Relaxed structures: Fm-3m Al(100) on Fd-3m ZnGa2O4(110)

6 cells of Al(100) on 1 of ZnGa2O4(110), with [011] along [1-10]; the film is strained by +4.6% and −1.4% in the plane and −1.5% along its normal. The learned potential PET-MAD placed the film on the substrate, for up to three pairs of terminations. DFT then relaxed up to 6 Å on each side of the interface, with the rest of the substrate held and the rest of the film rigid, and the same atoms of each slab alone.

The strained slab of Fm-3m Al(100) alone (Al36), relaxed in r2SCAN+rVV10:
36
Lattice="5.8848 0 0 0 8.3223 0 0 0 23.04" pbc="T T F"
Al 2.934 1.353 6.539
Al 5.877 1.353 6.539
Al 2.934 4.127 6.539
Al 5.877 4.127 6.539
Al 2.934 6.901 6.539
Al 5.877 6.901 6.539
Al 1.463 2.74 8.553
Al 4.405 2.74 8.553
Al 1.463 5.514 8.553
Al 4.405 5.514 8.553
Al 1.463 8.289 8.553
Al 4.405 8.289 8.553
Al 2.934 1.354 10.55
Al 5.877 1.354 10.55
Al 2.934 4.128 10.55
Al 5.877 4.128 10.55
Al 2.934 6.902 10.55
Al 5.877 6.902 10.55
Al 1.463 2.742 12.517
Al 4.405 2.742 12.517
Al 1.463 5.516 12.517
Al 4.405 5.516 12.517
Al 1.463 8.29 12.517
Al 4.405 8.29 12.517
Al 2.934 1.352 14.501
Al 5.876 1.352 14.501
Al 2.934 4.126 14.501
Al 5.876 4.126 14.501
Al 2.934 6.9 14.501
Al 5.876 6.9 14.501
Al 1.462 2.739 16.506
Al 4.404 2.739 16.506
Al 1.462 5.513 16.506
Al 4.404 5.513 16.506
Al 1.462 8.287 16.506
Al 4.404 8.287 16.506
